Relaxed structures: P63/mmc MoS2(0001) on P-4m2 Ga2AsP(112) [zincblende (110)]

10 cells of MoS2(0001) on 2 of Ga2AsP(112), with [1-100] along [1-10]; the film is strained by +0.6% and −1.2% in the plane and +0.7% along its normal. The learned potential PET-MAD placed the film on the substrate, for up to three pairs of terminations. DFT then relaxed up to 6 Å on each side of the interface, with the rest of the substrate held and the rest of the film rigid, and the same atoms of each slab alone.

The interface (24 As, 48 Ga, 40 Mo, 24 P and 80 S atoms), relaxed in r2SCAN+rVV10:
216
Lattice="5.5327 0 0 0 15.6892 0 0 0 60.48" pbc="T T F"
As 2.957 5.832 6.826
As 2.957 13.676 6.826
P 2.917 1.844 6.948
P 2.917 9.689 6.948
Ga 1.821 3.817 7.502
Ga 1.735 7.78 7.538
Ga 1.821 11.661 7.502
Ga 1.735 15.625 7.538
Ga 4.163 1.84 8.967
Ga 4.126 5.849 9.004
Ga 4.163 9.684 8.967
Ga 4.126 13.693 9.004
As 5.525 3.853 9.057
P 5.53 7.756 9.096
As 5.525 11.698 9.057
P 5.53 15.601 9.096
As 2.796 1.891 11.011
P 2.787 5.8 11.004
Ga 1.411 7.736 11.017
As 2.796 9.735 11.011
P 2.787 13.644 11.004
Ga 1.411 15.581 11.017
Ga 1.387 3.877 11.063
Ga 1.387 11.722 11.063
Ga 4.15 5.769 12.948
Ga 4.15 13.613 12.948
Ga 4.15 1.915 13.017
P 0 3.842 12.982
As 0 7.764 12.982
Ga 4.15 9.76 13.017
P 0 11.687 12.982
As 0 15.609 12.982
P 2.766 1.891 14.943
Ga 1.383 3.817 14.909
As 2.766 5.813 14.943
P 2.766 9.735 14.943
Ga 1.383 11.662 14.909
As 2.766 13.658 14.943
Ga 1.383 7.809 14.978
Ga 1.383 15.653 14.978
Ga 4.15 1.866 16.87
As 0 3.862 16.904
Ga 4.15 5.858 16.939
P 0 7.784 16.904
Ga 4.15 9.711 16.87
As 0 11.707 16.904
Ga 4.15 13.702 16.939
P 0 15.629 16.904
Ga 1.383 7.76 18.831
Ga 1.383 15.604 18.831
As 2.766 1.911 18.866
Ga 1.383 3.907 18.9
P 2.766 5.833 18.866
As 2.766 9.756 18.866
Ga 1.383 11.751 18.9
P 2.766 13.678 18.866
P 0 3.882 20.827
Ga 4.15 5.809 20.792
As 0 7.804 20.827
P 0 11.727 20.827
Ga 4.15 13.653 20.792
As 0 15.649 20.827
Ga 4.15 1.956 20.861
Ga 4.15 9.8 20.861
Ga 1.383 0.004 22.822
P 2.766 1.931 22.788
Ga 1.383 3.858 22.753
As 2.766 5.853 22.788
Ga 1.383 7.849 22.822
P 2.766 9.776 22.788
Ga 1.383 11.702 22.753
As 2.766 13.698 22.788
Ga 4.148 1.896 24.705
Ga 4.149 9.744 24.708
As 0.021 3.883 24.76
Ga 4.173 5.885 24.754
P 0.01 7.823 24.758
As 0.027 11.727 24.763
Ga 4.173 13.727 24.756
P 0.011 15.664 24.758
As 2.751 1.921 26.715
P 2.751 5.865 26.671
Ga 1.347 7.777 26.741
As 2.759 9.765 26.724
P 2.754 13.71 26.676
Ga 1.345 15.614 26.741
Ga 1.386 3.936 26.796
Ga 1.39 11.78 26.803
Ga 4.479 5.831 28.228
Ga 4.478 13.685 28.24
Ga 4.578 1.956 28.273
Ga 4.583 9.796 28.291
P 0.144 3.928 28.814
P 0.137 11.779 28.809
As 0.195 7.768 28.916
As 0.194 15.63 28.916
S 4.322 0.726 31.983
S 1.566 2.289 31.972
S 4.317 3.862 31.98
S 1.567 5.436 31.973
S 4.321 6.998 31.983
S 1.58 8.579 31.989
S 4.334 10.137 31.977
S 1.587 11.706 31.992
S 4.334 13.278 31.978
S 1.579 14.835 31.99
Mo 2.49 0.724 33.545
Mo 5.257 2.295 33.531
Mo 2.486 3.862 33.537
Mo 5.258 5.43 33.53
Mo 2.49 7.001 33.545
Mo 5.267 8.567 33.533
Mo 5.274 11.707 33.532
Mo 5.267 14.847 33.534
Mo 2.5 10.139 33.554
Mo 2.5 13.274 33.555
S 4.335 0.726 35.093
S 1.559 2.295 35.095
S 4.328 3.862 35.09
S 1.559 5.429 35.095
S 4.335 6.998 35.093
S 1.566 8.568 35.104
S 4.348 10.137 35.095
S 1.57 11.707 35.108
S 4.348 13.276 35.095
S 1.566 14.846 35.104
S 2.503 0.725 38.204
S 5.27 2.294 38.204
S 2.503 3.863 38.204
S 5.27 5.431 38.204
S 2.503 7 38.204
S 5.27 8.569 38.204
S 2.503 10.138 38.204
S 5.27 11.707 38.204
S 2.503 13.276 38.204
S 5.27 14.845 38.204
Mo 4.344 0.725 39.762
Mo 1.577 2.294 39.762
Mo 4.344 3.863 39.762
Mo 1.577 5.432 39.762
Mo 4.344 7.001 39.762
Mo 1.577 8.569 39.762
Mo 4.344 10.138 39.762
Mo 1.577 11.707 39.762
Mo 4.344 13.276 39.762
Mo 1.577 14.845 39.762
S 2.504 0.725 41.319
S 5.271 2.294 41.319
S 2.504 3.863 41.319
S 5.271 5.432 41.319
S 2.504 7.001 41.319
S 5.271 8.569 41.319
S 2.504 10.138 41.319
S 5.271 11.707 41.319
S 2.504 13.276 41.319
S 5.271 14.845 41.319
S 4.346 0.725 44.447
S 1.58 2.293 44.447
S 4.346 3.862 44.447
S 1.58 5.431 44.447
S 4.346 7 44.447
S 1.58 8.569 44.447
S 4.346 10.138 44.447
S 1.58 11.707 44.447
S 4.346 13.276 44.447
S 1.58 14.845 44.447
Mo 2.506 0.723 46.005
Mo 5.272 2.292 46.005
Mo 2.506 3.861 46.005
Mo 5.272 5.43 46.005
Mo 2.506 6.999 46.005
Mo 5.272 8.568 46.005
Mo 2.506 10.137 46.005
Mo 5.272 11.706 46.005
Mo 2.506 13.275 46.005
Mo 5.272 14.843 46.005
S 4.345 0.723 47.565
S 1.579 2.292 47.565
S 4.345 3.861 47.565
S 1.579 5.43 47.565
S 4.345 6.999 47.565
S 1.579 8.568 47.565
S 4.345 10.137 47.565
S 1.579 11.706 47.565
S 4.345 13.274 47.565
S 1.579 14.843 47.565
S 2.495 0.723 50.617
S 5.261 2.292 50.617
S 2.495 3.861 50.617
S 5.261 5.43 50.617
S 2.495 6.999 50.617
S 5.261 8.568 50.617
S 2.495 10.137 50.617
S 5.261 11.706 50.617
S 2.495 13.275 50.617
S 5.261 14.844 50.617
Mo 4.335 0.722 52.175
Mo 1.569 2.291 52.175
Mo 4.335 3.86 52.175
Mo 1.569 5.429 52.175
Mo 4.335 6.997 52.175
Mo 1.569 8.566 52.175
Mo 4.335 10.135 52.175
Mo 1.569 11.704 52.175
Mo 4.335 13.273 52.175
Mo 1.569 14.842 52.175
S 2.494 0.723 53.733
S 5.261 2.292 53.733
S 2.494 3.861 53.733
S 5.261 5.43 53.733
S 2.494 6.998 53.733
S 5.261 8.567 53.733
S 2.494 10.136 53.733
S 5.261 11.705 53.733
S 2.494 13.274 53.733
S 5.261 14.843 53.733

The strained slab of P63/mmc MoS2(0001) alone (40 Mo and 80 S atoms), relaxed in r2SCAN+rVV10:
120
Lattice="5.5327 0 0 0 15.6892 0 0 0 35.84" pbc="T T F"
S 4.336 0.727 7.073
S 1.57 2.296 7.073
S 4.337 3.865 7.073
S 1.57 5.434 7.073
S 4.337 7.003 7.073
S 1.57 8.571 7.073
S 4.336 10.14 7.073
S 1.57 11.709 7.073
S 4.336 13.278 7.073
S 1.57 14.847 7.073
Mo 2.495 0.726 8.63
Mo 5.262 2.295 8.63
Mo 2.496 3.864 8.63
Mo 5.262 5.433 8.63
Mo 2.495 7.002 8.63
Mo 5.262 8.57 8.63
Mo 2.496 10.139 8.63
Mo 5.262 11.708 8.63
Mo 2.496 13.278 8.63
Mo 5.262 14.847 8.63
S 4.335 0.727 10.187
S 1.57 2.296 10.187
S 4.335 3.865 10.188
S 1.569 5.434 10.187
S 4.335 7.003 10.187
S 1.57 8.571 10.187
S 4.335 10.14 10.187
S 1.57 11.71 10.187
S 4.335 13.278 10.187
S 1.569 14.847 10.187
S 2.486 0.727 13.238
S 5.253 2.296 13.238
S 2.486 3.865 13.238
S 5.253 5.434 13.238
S 2.486 7.003 13.238
S 5.253 8.572 13.238
S 2.486 10.141 13.238
S 5.253 11.71 13.238
S 2.486 13.278 13.238
S 5.253 14.847 13.238
Mo 4.327 0.727 14.796
Mo 1.56 2.296 14.796
Mo 4.327 3.865 14.796
Mo 1.56 5.434 14.796
Mo 4.327 7.003 14.796
Mo 1.56 8.572 14.796
Mo 4.327 10.141 14.796
Mo 1.56 11.71 14.796
Mo 4.327 13.279 14.796
Mo 1.56 14.848 14.796
S 2.487 0.727 16.354
S 5.254 2.296 16.354
S 2.487 3.865 16.354
S 5.254 5.434 16.354
S 2.487 7.003 16.354
S 5.254 8.572 16.354
S 2.487 10.141 16.354
S 5.254 11.71 16.354
S 2.487 13.279 16.354
S 5.254 14.848 16.354
S 4.329 0.727 19.482
S 1.563 2.296 19.482
S 4.329 3.865 19.482
S 1.563 5.434 19.482
S 4.329 7.003 19.482
S 1.563 8.572 19.482
S 4.329 10.141 19.482
S 1.563 11.709 19.482
S 4.329 13.278 19.482
S 1.563 14.847 19.482
Mo 2.489 0.726 21.04
Mo 5.255 2.295 21.04
Mo 2.489 3.864 21.04
Mo 5.255 5.432 21.04
Mo 2.489 7.001 21.04
Mo 5.255 8.57 21.04
Mo 2.489 10.139 21.04
Mo 5.255 11.708 21.04
Mo 2.489 13.277 21.04
Mo 5.255 14.846 21.04
S 4.329 0.726 22.599
S 1.562 2.295 22.599
S 4.329 3.863 22.599
S 1.562 5.432 22.599
S 4.329 7.001 22.599
S 1.562 8.57 22.599
S 4.329 10.139 22.599
S 1.562 11.708 22.599
S 4.329 13.277 22.599
S 1.562 14.846 22.599
S 2.478 0.726 25.652
S 5.244 2.295 25.652
S 2.478 3.864 25.652
S 5.244 5.433 25.652
S 2.478 7.002 25.652
S 5.244 8.57 25.652
S 2.478 10.139 25.652
S 5.244 11.708 25.652
S 2.478 13.277 25.652
S 5.244 14.846 25.652
Mo 4.318 0.724 27.21
Mo 1.552 2.293 27.21
Mo 4.318 3.862 27.21
Mo 1.552 5.431 27.21
Mo 4.318 7 27.21
Mo 1.552 8.569 27.21
Mo 4.318 10.138 27.21
Mo 1.552 11.707 27.21
Mo 4.318 13.276 27.21
Mo 1.552 14.845 27.21
S 2.478 0.725 28.767
S 5.244 2.294 28.767
S 2.478 3.863 28.767
S 5.244 5.432 28.767
S 2.478 7.001 28.767
S 5.244 8.57 28.767
S 2.478 10.139 28.767
S 5.244 11.708 28.767
S 2.478 13.277 28.767
S 5.244 14.846 28.767
